Relaxed point defects in Ga3Pt2 (P-3m1)

Each is one defect in a periodic cell, named by the atoms that it adds and removes. Nearby atoms may have rearranged, and its site needn't be the most stable one. Unless it was free, the lattice is the bulk crystal's, which may come from another functional.

One Ga vacancy (Ga35Pt24), relaxed in r2SCAN:
59
Lattice="8.4863 0 -5.2461 -4.2432 7.3494 -5.2461 4.2432 7.3494 5.2461" pbc="T T T"
Ga 2.104 6.111 -7.146
Ga 6.385 6.115 -7.146
Ga 4.241 9.821 -7.146
Pt 4.251 4.913 -6.189
Pt 2.129 8.56 -6.189
Pt 6.349 8.575 -6.189
Ga 4.243 7.349 -5.264
Ga 2.122 3.675 -5.246
Ga 6.374 3.698 -5.243
Ga 0.016 7.33 -5.243
Ga 6.34 11.02 -5.243
Pt 4.221 2.498 -4.369
Pt 8.5 2.519 -4.406
Pt -2.069 6.078 -4.406
Pt 2.135 6.118 -4.385
Pt 6.364 6.139 -4.385
Pt 0.053 9.794 -4.369
Pt 4.231 9.791 -4.385
Pt 8.455 9.756 -4.369
Pt 6.298 13.452 -4.406
Ga 6.503 1.154 -3.457
Ga -2.252 8.49 -3.457
Ga 8.479 12.404 -3.457
Ga 0.015 4.851 -3.363
Ga 4.25 4.908 -3.378
Ga 8.521 4.937 -3.363
Ga 2.125 8.564 -3.378
Ga 6.354 8.576 -3.378
Ga 4.194 12.26 -3.363
Ga 4.293 2.439 -1.883
Ga 2.132 6.122 -1.868
Ga 6.361 6.135 -1.868
Ga -0.034 9.762 -1.883
Ga 4.236 9.791 -1.868
Ga 8.471 9.848 -1.883
Ga 0.007 2.295 -1.789
Ga 10.739 6.208 -1.789
Ga 1.984 13.545 -1.789
Pt 0.031 4.943 -0.878
Pt 4.255 4.908 -0.861
Pt 8.433 4.905 -0.878
Pt 2.122 8.56 -0.861
Pt 6.352 8.581 -0.861
Pt 4.265 12.201 -0.878
Pt 2.188 1.247 -0.84
Pt 10.555 8.621 -0.84
Pt -0.014 12.18 -0.84
Ga 2.147 3.679 -0.004
Ga 6.365 3.675 0
Ga 0 7.349 0
Ga 4.243 7.349 0.018
Ga 8.471 7.369 -0.004
Ga 2.112 11.001 -0.004
Pt 2.137 6.124 0.943
Pt 6.357 6.138 0.943
Pt 4.235 9.786 0.943
Ga 4.246 4.877 1.9
Ga 2.101 8.583 1.9
Ga 6.383 8.587 1.9
